Relaxed structures from a DFT study of N on Si's site at the 90° Shockley partial in Si (Fd-3m)

They can include metastable forms and reference structures, such as a clean host or a free molecule. Learned potentials proposed many of the starting structures, and made any amorphous part.

The defect in the dipole's cell (NSi575, net moment 1 μB), relaxed in r2SCAN:
576
Lattice="18.8602 -18.9094 0.0129 21.0645 18.9094 -0.0214 0 0 15.3992" pbc="T T T"
Si 19.639 -16.149 0.016
Si 21.828 -15.344 0.017
Si 15.06 -13.015 0.015
Si 21.741 -12.987 0.012
Si 17.283 -12.213 0.016
Si 23.927 -12.154 0.01
Si 10.55 -9.867 0.019
Si 17.259 -9.844 0.013
Si 23.909 -9.812 0.006
Si 19.486 -9.055 0.012
Si 19.521 -6.692 0.013
Si 8.258 -5.883 0.01
Si 15.072 -5.895 0.006
Si 21.751 -5.902 0.011
Si 28.362 -5.917 0.014
Si 28.422 -3.579 0.029
Si 15.172 -3.527 0.005
Si 21.866 -3.543 0.014
Si 3.666 -2.755 0.017
Si 17.448 -2.753 0.007
Si 24.105 -2.755 0.01
Si 17.743 -0.402 0.014
Si 1.073 0.397 0.025
Si 19.984 0.399 -0.002
Si 20.262 2.748 0.007
Si 33.997 2.65 -0.007
Si 7.342 2.799 0
Si 13.744 2.9 0.015
Si 22.512 3.543 0.01
Si 36.205 3.522 0
Si 15.952 3.615 0.006
Si 29.361 5.831 0.029
Si 22.618 5.902 0.005
Si 16.011 5.953 0.004
Si 31.609 6.64 0.003
Si 18.225 6.714 0
Si 24.863 6.677 0.01
Si 24.892 9.044 0.003
Si 18.245 9.06 -0.003
Si 20.453 9.85 -0.005
Si 27.128 9.828 0.016
Si 20.414 12.206 -0.012
Si 27.101 12.205 0
Si 22.623 12.996 -0.01
Si 22.519 15.355 -0.013
Si 3.341 -0.394 0.077
Si 7.629 0.434 0.07
Si 29.329 3.435 0.06
Si 30.594 -2.781 0.274
Si 13.351 0.618 0.263
Si 31.14 -0.567 0.717
Si 11.136 0.624 1.253
Si 33.345 -0.612 1.684
Si 11.721 -3.422 1.806
Si 10.579 2.877 1.756
Si 16.315 -16.155 1.936
Si 18.517 -15.348 1.94
Si 18.421 -12.991 1.937
Si 25.025 -12.954 1.921
Si 13.895 -12.259 1.939
Si 20.629 -12.197 1.935
Si 13.893 -9.865 1.93
Si 20.601 -9.84 1.932
Si 27.19 -9.812 1.905
Si 16.133 -9.063 1.94
Si 29.406 -9.084 1.92
Si 9.432 -9.042 1.945
Si 22.812 -9.038 1.932
Si 29.407 -6.765 1.929
Si 16.169 -6.685 1.942
Si 22.845 -6.688 1.932
Si 9.435 -6.636 1.931
Si 18.417 -5.905 1.939
Si 25.063 -5.903 1.925
Si 11.688 -5.823 1.87
Si 25.167 -3.552 1.936
Si 4.825 -3.534 1.944
Si 18.526 -3.541 1.943
Si 33.721 -2.908 1.93
Si 20.78 -2.751 1.935
Si 14.061 -2.698 1.91
Si 21.054 -0.399 1.917
Si 27.621 -0.421 1.903
Si 23.327 0.388 1.87
Si 37.686 0.392 1.901
Si 23.623 2.738 1.924
Si 4.074 2.764 1.932
Si 16.967 2.762 1.934
Si 32.735 3.368 1.925
Si 19.196 3.547 1.934
Si 25.917 3.485 1.922
Si 6.226 3.612 1.903
Si 12.713 3.742 1.916
Si 32.723 5.789 1.92
Si 19.298 5.902 1.925
Si 25.99 5.864 1.925
Si 12.733 6.052 1.921
Si 21.523 6.697 1.928
Si 8.343 6.775 1.86
Si 14.936 6.786 1.909
Si 28.266 9.029 1.941
Si 14.928 9.128 1.897
Si 21.554 9.057 1.922
Si 23.78 9.845 1.925
Si 17.145 9.852 1.917
Si 17.109 12.19 1.917
Si 23.751 12.211 1.919
Si 19.295 12.993 1.908
Si 25.975 13.008 1.925
Si 19.136 15.34 1.867
Si 21.341 16.139 1.888
Si 21.062 18.501 1.916
Si 31.59 -5.98 2.001
Si 27.393 -2.777 1.967
Si 7.051 -2.704 1.954
Si 14.533 -0.369 2.01
Si 4.474 0.416 1.998
Si 16.751 0.406 1.963
Si 28.25 6.63 1.968
Si 6.788 -0.336 2.104
Si 30.381 2.664 2.051
Si 31.55 -3.665 2.158
Si 29.8 0.369 2.367
Si 11.233 -0.337 3.461
Si 34.257 0.336 3.689
Si 9.467 3.687 3.692
Si 26.091 -9.067 3.838
Si 12.777 -9.033 3.848
Si 12.794 -6.631 3.826
Si 10.657 -2.645 3.753
Si 24.299 -0.403 3.834
Si 36.564 -0.42 3.786
Si 1.091 0.402 3.837
Si 26.515 0.371 3.793
Si 33.985 2.701 3.831
Si 13.684 2.791 3.822
Si 36.208 3.528 3.835
Si 15.898 3.573 3.846
Si 15.983 5.931 3.836
Si 22.63 5.902 3.849
Si 9.449 6.012 3.761
Si 18.206 6.691 3.846
Si 24.878 6.679 3.848
Si 11.641 6.779 3.846
Si 18.232 9.039 3.838
Si 24.91 9.057 3.846
Si 20.44 9.841 3.842
Si 20.406 12.198 3.834
Si 27.144 12.251 3.847
Si 22.613 12.986 3.838
Si 22.487 15.342 3.817
Si 18.097 16.143 3.828
Si 19.641 -16.148 3.865
Si 21.828 -15.342 3.868
Si 15.065 -13.014 3.858
Si 21.733 -12.991 3.861
Si 17.288 -12.214 3.861
Si 23.925 -12.192 3.856
Si 10.549 -9.875 3.864
Si 17.265 -9.848 3.859
Si 23.892 -9.849 3.855
Si 19.491 -9.058 3.858
Si 19.527 -6.698 3.857
Si 26.097 -6.739 3.851
Si 28.311 -6.037 3.853
Si 15.057 -5.868 3.865
Si 21.754 -5.903 3.857
Si 8.32 -5.804 3.864
Si 28.334 -3.73 3.886
Si 34.81 -3.616 3.87
Si 15.135 -3.49 3.872
Si 21.863 -3.548 3.857
Si 8.304 -3.387 3.853
Si 3.631 -2.767 3.851
Si 24.092 -2.757 3.857
Si 17.432 -2.739 3.872
Si 3.325 -0.405 3.864
Si 17.73 -0.389 3.924
Si 13.431 0.432 3.899
Si 20.005 0.396 3.877
Si 20.276 2.748 3.856
Si 26.987 2.699 3.888
Si 7.294 2.895 3.854
Si 22.528 3.537 3.851
Si 29.355 5.826 3.927
Si 31.61 6.627 3.856
Si 11.638 9.099 3.851
Si 13.854 9.827 3.861
Si 27.15 9.857 3.859
Si 13.838 12.147 3.883
Si 16.018 12.954 3.853
Si 29.321 3.43 4
Si 30.456 -2.862 4.089
Si 7.699 0.604 4.122
Si 29.901 -0.609 4.562
Si 9.904 0.61 5.123
Si 27.691 -0.611 5.545
Si 10.444 2.854 5.625
Si 11.709 -3.432 5.739
Si 33.411 -0.435 5.718
Si 37.697 0.394 5.703
Si 8.355 6.75 5.712
Si 21.1 18.509 5.74
Si 16.297 -16.157 5.786
Si 18.505 -15.358 5.791
Si 18.412 -12.998 5.79
Si 25.021 -12.944 5.794
Si 13.942 -12.209 5.785
Si 20.621 -12.207 5.788
Si 20.589 -9.851 5.787
Si 13.917 -9.832 5.772
Si 27.195 -9.827 5.758
Si 9.43 -9.052 5.792
Si 22.797 -9.058 5.78
Si 29.4 -9.064 5.788
Si 16.153 -9.047 5.782
Si 16.185 -6.678 5.779
Si 22.822 -6.712 5.784
Si 29.399 -6.743 5.798
Si 9.433 -6.648 5.786
Si 31.603 -6.003 5.823
Si 18.432 -5.902 5.783
Si 25.032 -5.942 5.779
Si 11.681 -5.831 5.764
Si 4.797 -3.55 5.774
Si 25.095 -3.607 5.794
Si 18.549 -3.543 5.786
Si 27.3 -2.894 5.791
Si 20.807 -2.75 5.792
Si 33.702 -2.797 5.775
Si 7.012 -2.709 5.767
Si 14.02 -2.691 5.818
Si 21.075 -0.4 5.799
Si 4.308 0.406 5.819
Si 16.592 0.418 5.844
Si 23.316 0.4 5.788
Si 4.074 2.772 5.781
Si 16.951 2.764 5.777
Si 23.605 2.751 5.789
Si 19.19 3.54 5.776
Si 25.879 3.523 5.794
Si 32.86 3.505 5.792
Si 6.232 3.63 5.798
Si 12.657 3.588 5.751
Si 12.702 5.933 5.756
Si 19.293 5.898 5.771
Si 25.974 5.89 5.787
Si 32.785 5.878 5.779
Si 14.915 6.7 5.774
Si 21.522 6.689 5.772
Si 28.231 6.657 5.826
Si 14.937 9.037 5.78
Si 28.258 9.046 5.795
Si 21.551 9.051 5.766
Si 17.146 9.813 5.766
Si 23.777 9.834 5.77
Si 17.124 12.152 5.758
Si 23.745 12.2 5.762
Si 19.306 12.986 5.761
Si 25.966 12.995 5.767
Si 19.214 15.342 5.752
Si 21.398 16.145 5.758
Si 31.584 -3.685 5.936
Si 6.519 -0.372 5.881
Si 14.268 -0.328 5.946
Si 30.637 2.679 5.906
Si 31.232 0.374 6.196
Si 9.811 -0.37 7.309
Si 10.403 -2.68 7.595
Si 26.795 0.324 7.57
Si 34.52 0.366 7.602
Si 9.462 3.677 7.585
Si 9.441 6 7.638
Si 19.636 -16.151 7.718
Si 21.825 -15.348 7.718
Si 15.072 -12.999 7.716
Si 21.737 -12.99 7.713
Si 17.293 -12.202 7.717
Si 23.922 -12.16 7.711
Si 10.55 -9.871 7.72
Si 17.265 -9.836 7.714
Si 23.9 -9.818 7.708
Si 12.786 -9.055 7.699
Si 19.491 -9.05 7.713
Si 26.108 -9.037 7.684
Si 12.815 -6.667 7.675
Si 19.525 -6.688 7.714
Si 26.133 -6.698 7.702
Si 8.256 -5.883 7.709
Si 15.072 -5.894 7.705
Si 21.754 -5.899 7.712
Si 28.346 -5.934 7.721
Si 28.397 -3.589 7.748
Si 34.819 -3.642 7.66
Si 8.176 -3.509 7.695
Si 15.172 -3.526 7.704
Si 21.881 -3.54 7.727
Si 3.665 -2.757 7.721
Si 24.128 -2.755 7.736
Si 17.448 -2.75 7.706
Si 17.743 -0.398 7.714
Si 24.471 -0.412 7.659
Si 36.726 -0.415 7.658
Si 1.071 0.395 7.731
Si 19.985 0.399 7.701
Si 20.26 2.749 7.707
Si 27.031 2.686 7.683
Si 34.015 2.699 7.72
Si 7.337 2.792 7.699
Si 13.743 2.901 7.715
Si 22.511 3.543 7.711
Si 36.224 3.545 7.707
Si 15.952 3.613 7.705
Si 29.367 5.81 7.739
Si 16.013 5.949 7.704
Si 22.616 5.903 7.704
Si 31.611 6.633 7.707
Si 11.645 6.741 7.677
Si 18.227 6.709 7.698
Si 24.861 6.677 7.711
Si 24.89 9.045 7.703
Si 11.645 9.062 7.682
Si 18.249 9.053 7.695
Si 13.852 9.82 7.707
Si 20.455 9.849 7.694
Si 27.125 9.83 7.716
Si 13.835 12.148 7.725
Si 20.422 12.205 7.687
Si 27.098 12.207 7.7
Si 16.027 12.934 7.67
Si 22.629 12.995 7.69
Si 22.519 15.353 7.693
Si 18.107 16.131 7.677
Si 3.339 -0.398 7.781
Si 7.625 0.429 7.769
Si 29.342 3.403 7.779
Si 30.605 -2.862 7.89
Si 13.35 0.618 7.962
Si 31.151 -0.625 8.372
Si 11.134 0.621 8.954
Si 33.352 -0.626 9.357
Si 11.718 -3.422 9.505
Si 10.578 2.874 9.459
Si 16.319 -16.153 9.645
Si 18.52 -15.348 9.645
Si 18.422 -12.99 9.639
Si 25.025 -12.957 9.621
Si 13.895 -12.262 9.64
Si 20.63 -12.197 9.637
Si 13.892 -9.867 9.631
Si 20.602 -9.84 9.634
Si 27.19 -9.817 9.604
Si 16.133 -9.064 9.64
Si 29.408 -9.095 9.617
Si 9.431 -9.042 9.644
Si 22.812 -9.038 9.636
Si 29.413 -6.777 9.625
Si 16.168 -6.685 9.642
Si 22.842 -6.687 9.635
Si 9.434 -6.636 9.63
Si 18.416 -5.904 9.638
Si 25.06 -5.905 9.628
Si 11.687 -5.823 9.569
Si 4.823 -3.533 9.649
Si 18.525 -3.539 9.643
Si 33.765 -2.918 9.604
Si 20.779 -2.75 9.638
Si 14.059 -2.698 9.608
Si 21.057 -0.399 9.621
Si 27.651 -0.44 9.613
Si 23.333 0.388 9.579
Si 37.69 0.394 9.621
Si 23.623 2.739 9.625
Si 4.074 2.762 9.633
Si 16.966 2.763 9.637
Si 32.734 3.36 9.646
Si 19.194 3.548 9.635
Si 25.916 3.486 9.627
Si 6.225 3.61 9.603
Si 12.711 3.738 9.62
Si 32.721 5.784 9.629
Si 19.296 5.903 9.627
Si 25.988 5.864 9.627
Si 12.734 6.046 9.629
Si 21.521 6.697 9.629
Si 8.343 6.77 9.559
Si 14.948 6.751 9.631
Si 28.266 9.029 9.639
Si 14.953 9.08 9.637
Si 21.554 9.057 9.624
Si 17.156 9.843 9.618
Si 23.778 9.846 9.626
Si 17.127 12.181 9.605
Si 23.751 12.212 9.621
Si 19.31 12.988 9.612
Si 25.975 13.01 9.626
Si 19.178 15.337 9.621
Si 21.37 16.14 9.62
Si 21.066 18.5 9.629
Si 31.612 -6.024 9.686
Si 25.205 -3.556 9.668
Si 27.449 -2.794 9.718
Si 7.05 -2.705 9.656
Si 14.531 -0.368 9.709
Si 4.474 0.415 9.699
Si 16.749 0.407 9.663
Si 28.25 6.628 9.666
Si 31.599 -3.705 9.805
Si 6.788 -0.337 9.806
Si 30.396 2.589 9.77
Si 29.855 0.252 10.092
Si 11.234 -0.338 11.162
Si 34.206 0.277 11.412
Si 9.468 3.692 11.394
Si 26.095 -9.068 11.538
Si 12.776 -9.033 11.548
Si 26.09 -6.745 11.55
Si 12.793 -6.632 11.525
Si 28.304 -6.054 11.544
Si 10.657 -2.646 11.453
Si 24.319 -0.407 11.539
Si 36.536 -0.428 11.491
Si 1.095 0.403 11.545
Si 26.547 0.357 11.499
Si 33.975 2.661 11.547
Si 13.685 2.789 11.526
Si 22.525 3.54 11.55
Si 36.197 3.512 11.54
Si 22.629 5.904 11.549
Si 9.452 6.018 11.463
Si 24.876 6.682 11.548
Si 18.235 9.04 11.545
Si 24.909 9.059 11.546
Si 20.443 9.839 11.548
Si 20.408 12.194 11.541
Si 27.144 12.253 11.546
Si 16.027 12.944 11.529
Si 22.615 12.986 11.543
Si 22.501 15.342 11.541
Si 19.645 -16.147 11.569
Si 21.831 -15.341 11.57
Si 15.057 -13.026 11.56
Si 21.735 -12.991 11.563
Si 17.282 -12.221 11.562
Si 23.928 -12.192 11.557
Si 10.547 -9.874 11.564
Si 17.261 -9.854 11.559
Si 23.895 -9.85 11.557
Si 19.487 -9.062 11.558
Si 19.523 -6.7 11.557
Si 15.056 -5.869 11.564
Si 21.75 -5.904 11.558
Si 8.32 -5.803 11.564
Si 28.457 -3.763 11.633
Si 34.757 -3.631 11.591
Si 15.13 -3.49 11.57
Si 21.862 -3.549 11.557
Si 8.306 -3.387 11.553
Si 3.64 -2.764 11.565
Si 24.093 -2.76 11.561
Si 17.426 -2.739 11.569
Si 3.329 -0.402 11.571
Si 17.727 -0.389 11.623
Si 13.431 0.43 11.601
Si 20.001 0.398 11.577
Si 20.274 2.749 11.557
Si 26.988 2.691 11.588
Si 7.296 2.899 11.555
Si 15.9 3.564 11.557
Si 29.356 5.818 11.618
Si 15.989 5.918 11.557
Si 31.607 6.629 11.557
Si 18.207 6.691 11.55
Si 11.642 6.785 11.551
Si 11.643 9.107 11.553
Si 13.854 9.834 11.572
Si 27.149 9.86 11.556
Si 13.844 12.158 11.591
Si 18.055 16.136 11.552
Si 29.319 3.418 11.686
Si 7.701 0.607 11.822
Si 30.692 -3.073 11.91
Si 29.979 -0.778 12.319
Si 9.906 0.612 12.823
N 31.765 -3.879 13.127
Si 27.725 -0.657 13.238
Si 10.445 2.857 13.326
Si 31.646 -5.667 13.405
Si 11.71 -3.432 13.439
Si 33.337 -3.014 13.401
Si 33.293 -0.575 13.405
Si 37.683 0.386 13.399
Si 8.378 6.79 13.412
Si 21.09 18.509 13.44
Si 16.296 -16.165 13.486
Si 18.503 -15.36 13.491
Si 18.409 -13.002 13.489
Si 25.041 -12.92 13.494
Si 13.936 -12.214 13.484
Si 20.619 -12.209 13.488
Si 20.586 -9.854 13.486
Si 13.914 -9.836 13.471
Si 27.236 -9.773 13.456
Si 16.15 -9.05 13.482
Si 22.795 -9.062 13.48
Si 9.43 -9.049 13.49
Si 29.453 -8.976 13.484
Si 16.182 -6.681 13.478
Si 22.817 -6.717 13.484
Si 9.433 -6.646 13.485
Si 29.476 -6.621 13.479
Si 25.028 -5.951 13.478
Si 18.428 -5.904 13.482
Si 11.681 -5.831 13.463
Si 25.1 -3.621 13.487
Si 4.809 -3.55 13.479
Si 18.54 -3.545 13.482
Si 27.315 -2.927 13.477
Si 20.794 -2.751 13.484
Si 7.021 -2.706 13.47
Si 14.02 -2.692 13.518
Si 21.074 -0.401 13.494
Si 4.317 0.415 13.52
Si 16.591 0.413 13.546
Si 23.315 0.401 13.48
Si 4.086 2.784 13.482
Si 16.954 2.757 13.484
Si 23.603 2.752 13.485
Si 19.19 3.541 13.478
Si 25.877 3.524 13.489
Si 32.845 3.497 13.486
Si 6.244 3.648 13.499
Si 12.658 3.591 13.453
Si 12.702 5.937 13.459
Si 19.295 5.9 13.475
Si 25.973 5.891 13.483
Si 32.78 5.873 13.477
Si 14.91 6.714 13.483
Si 21.523 6.689 13.474
Si 28.229 6.662 13.514
Si 21.554 9.05 13.47
Si 28.258 9.048 13.488
Si 14.927 9.058 13.492
Si 17.14 9.821 13.469
Si 23.779 9.834 13.472
Si 17.109 12.161 13.458
Si 23.747 12.2 13.465
Si 19.295 12.984 13.462
Si 25.968 12.995 13.469
Si 19.183 15.339 13.461
Si 21.376 16.145 13.466
Si 6.525 -0.37 13.582
Si 14.268 -0.33 13.646
Si 30.618 2.682 13.596
Si 31.196 0.383 13.92
Si 9.814 -0.368 15.009
Si 26.796 0.317 15.246
Si 34.64 -3.659 15.316
Si 10.407 -2.678 15.296
Si 24.467 -0.413 15.347
Si 36.695 -0.424 15.346
Si 34.471 0.29 15.255
Si 9.466 3.688 15.283
Si 9.446 6.014 15.337
Si 17.976 16.12 15.328
Si 12.785 -9.053 15.398
Si 26.118 -9.025 15.382
Si 12.815 -6.666 15.375
Si 26.146 -6.687 15.397
Si 8.182 -3.508 15.397
Si 27.027 2.684 15.373
Si 11.648 6.762 15.373
Si 11.644 9.089 15.377
Si 13.814 9.933 15.368
Si 13.775 12.308 15.363
Si 16.01 12.937 15.381
